Relaxed structures: P4/mmm NbRu(101) on Pnma GeSe(100)

5 cells of NbRu(101) on 4 of GeSe(100), with [10-1] along [001]; the film is strained by +0.3% and −0.3% in the plane and +0.1% along its normal. The learned potential PET-MAD placed the film on the substrate, for up to three pairs of terminations. DFT then relaxed up to 6 Å on each side of the interface, with the rest of the substrate held and the rest of the film rigid, and the same atoms of each slab alone.

The interface (40 Ge, 30 Nb, 30 Ru and 40 Se atoms), relaxed in r2SCAN+rVV10:
140
Lattice="0 4.5711 0 -15.1417 0 0 0 0 51.84" pbc="T T F"
Ge -12.308 2.819 6.811
Ge -8.523 2.819 6.811
Ge -4.737 2.819 6.811
Ge -0.952 2.819 6.811
Se -14.198 4.536 7.023
Se -10.413 4.536 7.023
Se -6.628 4.536 7.023
Se -2.842 4.536 7.023
Se -12.305 2.262 9.284
Se -8.519 2.262 9.284
Se -4.734 2.262 9.284
Se -0.948 2.262 9.284
Ge -14.198 0.552 9.5
Ge -10.412 0.552 9.5
Ge -6.627 0.552 9.5
Ge -2.841 0.552 9.5
Ge -12.303 4.04 12.328
Ge -8.517 4.04 12.328
Ge -4.732 4.04 12.328
Ge -0.946 4.04 12.328
Se -14.195 2.337 12.595
Se -10.41 2.337 12.595
Se -6.625 2.337 12.595
Se -2.839 2.337 12.595
Se -12.303 0.052 14.824
Se -8.517 0.052 14.824
Se -4.732 0.052 14.824
Se -0.946 0.052 14.824
Ge -14.195 1.754 15.092
Ge -10.41 1.754 15.092
Ge -6.625 1.754 15.092
Ge -2.839 1.754 15.092
Ge -12.303 2.817 17.78
Ge -8.517 2.817 17.78
Ge -4.732 2.817 17.78
Ge -0.946 2.817 17.78
Se -14.195 4.519 18.047
Se -10.41 4.519 18.047
Se -6.625 4.519 18.047
Se -2.839 4.519 18.047
Se -12.303 2.234 20.276
Se -8.517 2.234 20.276
Se -4.732 2.234 20.276
Se -0.946 2.234 20.276
Ge -14.195 0.531 20.544
Ge -10.41 0.531 20.544
Ge -6.625 0.531 20.544
Ge -2.839 0.531 20.544
Ge -12.303 4.04 23.232
Ge -8.517 4.04 23.232
Ge -4.732 4.04 23.232
Ge -0.946 4.04 23.232
Se -14.195 2.337 23.5
Se -10.41 2.337 23.5
Se -6.625 2.337 23.5
Se -2.839 2.337 23.5
Se -12.303 0.052 25.728
Se -8.517 0.052 25.728
Se -4.732 0.052 25.728
Se -0.946 0.052 25.728
Ge -14.195 1.754 25.996
Ge -10.41 1.754 25.996
Ge -6.625 1.754 25.996
Ge -2.839 1.754 25.996
Ge -0.982 2.993 28.432
Ge -12.311 2.998 28.544
Ge -8.543 3.049 28.531
Ge -4.782 2.995 28.59
Se -14.235 0.034 28.94
Se -2.87 0.031 28.901
Se -10.437 0.036 29.065
Se -6.636 0.039 29.125
Se -0.991 2.216 30.939
Se -12.328 2.188 30.981
Se -8.574 2.286 31.173
Se -4.645 2.328 31.203
Ge -14.198 0.667 31.44
Ge -2.886 0.524 31.569
Ge -9.824 0.103 31.823
Ge -6.663 0.081 31.891
Nb -6.679 2.379 33.105
Nb -12.693 2.534 33.56
Nb -0.696 2.53 33.601
Nb -9.569 2.441 33.661
Nb -3.818 2.536 33.701
Ru -14.269 0.124 33.792
Ru -11.175 0.127 33.87
Ru -2.224 0.15 33.879
Ru -8.179 0.096 33.959
Ru -5.246 0.132 34.005
Ru -14.274 2.411 35.729
Ru -11.276 2.409 35.793
Ru -8.214 2.404 35.848
Ru -2.136 2.423 35.809
Ru -5.198 2.43 35.876
Nb -12.791 0.208 36.046
Nb -9.771 0.202 36.064
Nb -6.708 0.227 36.087
Nb -3.648 0.234 36.075
Nb -0.625 0.207 36.052
Nb -12.771 2.93 38.119
Nb -9.744 2.899 38.143
Nb -3.683 2.911 38.147
Nb -0.649 2.937 38.124
Nb -6.723 2.895 38.169
Ru -14.281 0.713 38.363
Ru -11.266 0.692 38.37
Ru -8.241 0.672 38.393
Ru -5.193 0.681 38.389
Ru -2.16 0.699 38.369
Nb -12.769 0.698 40.499
Nb -9.741 0.698 40.499
Nb -6.713 0.698 40.499
Nb -3.684 0.698 40.499
Nb -0.656 0.698 40.499
Ru -14.283 2.984 40.499
Ru -11.255 2.984 40.499
Ru -8.227 2.984 40.499
Ru -5.198 2.984 40.499
Ru -2.17 2.984 40.499
Nb -12.767 3.053 42.745
Nb -9.739 3.053 42.745
Nb -6.71 3.053 42.745
Nb -3.682 3.053 42.745
Nb -0.653 3.053 42.745
Ru -14.284 0.778 42.835
Ru -11.256 0.778 42.835
Ru -8.228 0.778 42.835
Ru -5.199 0.778 42.835
Ru -2.171 0.778 42.835
Ru -14.277 3.064 44.816
Ru -11.249 3.064 44.816
Ru -8.22 3.064 44.816
Ru -5.192 3.064 44.816
Ru -2.164 3.064 44.816
Nb -12.768 0.772 45.05
Nb -9.74 0.772 45.05
Nb -6.712 0.772 45.05
Nb -3.683 0.772 45.05
Nb -0.655 0.772 45.05

The strained slab of P4/mmm NbRu(101) alone (30 Nb and 30 Ru atoms), relaxed in r2SCAN+rVV10:
60
Lattice="0 4.5711 0 -15.1417 0 0 0 0 25.6" pbc="T T F"
Nb -12.791 2.456 7.097
Nb -9.763 2.457 7.097
Nb -6.734 2.457 7.098
Nb -3.706 2.457 7.097
Nb -0.678 2.456 7.097
Ru -14.304 0.161 7.338
Ru -11.276 0.161 7.339
Ru -8.247 0.162 7.339
Ru -5.219 0.162 7.339
Ru -2.191 0.161 7.338
Ru -14.306 2.407 9.264
Ru -11.278 2.408 9.264
Ru -8.249 2.409 9.264
Ru -5.221 2.409 9.264
Ru -2.192 2.408 9.263
Nb -12.79 0.167 9.454
Nb -9.762 0.168 9.455
Nb -6.733 0.169 9.455
Nb -3.705 0.168 9.455
Nb -0.676 0.167 9.454
Nb -12.797 2.92 11.597
Nb -9.768 2.918 11.597
Nb -6.74 2.918 11.597
Nb -3.712 2.919 11.597
Nb -0.684 2.92 11.597
Ru -14.311 0.695 11.812
Ru -11.283 0.694 11.812
Ru -8.254 0.693 11.812
Ru -5.225 0.693 11.812
Ru -2.196 0.694 11.812
Nb -12.797 0.711 13.939
Nb -9.768 0.711 13.939
Nb -6.74 0.711 13.939
Nb -3.712 0.711 13.939
Nb -0.683 0.711 13.939
Ru -14.311 2.997 13.939
Ru -11.283 2.997 13.939
Ru -8.254 2.997 13.939
Ru -5.226 2.997 13.939
Ru -2.198 2.997 13.939
Nb -12.794 3.066 16.184
Nb -9.766 3.066 16.184
Nb -6.738 3.066 16.184
Nb -3.709 3.066 16.184
Nb -0.681 3.066 16.184
Ru -14.312 0.79 16.274
Ru -11.284 0.79 16.274
Ru -8.255 0.79 16.274
Ru -5.227 0.79 16.274
Ru -2.199 0.79 16.274
Ru -14.305 3.076 18.255
Ru -11.276 3.076 18.255
Ru -8.248 3.076 18.255
Ru -5.22 3.076 18.255
Ru -2.191 3.076 18.255
Nb -12.796 0.785 18.49
Nb -9.768 0.785 18.49
Nb -6.739 0.785 18.49
Nb -3.711 0.785 18.49
Nb -0.682 0.785 18.49
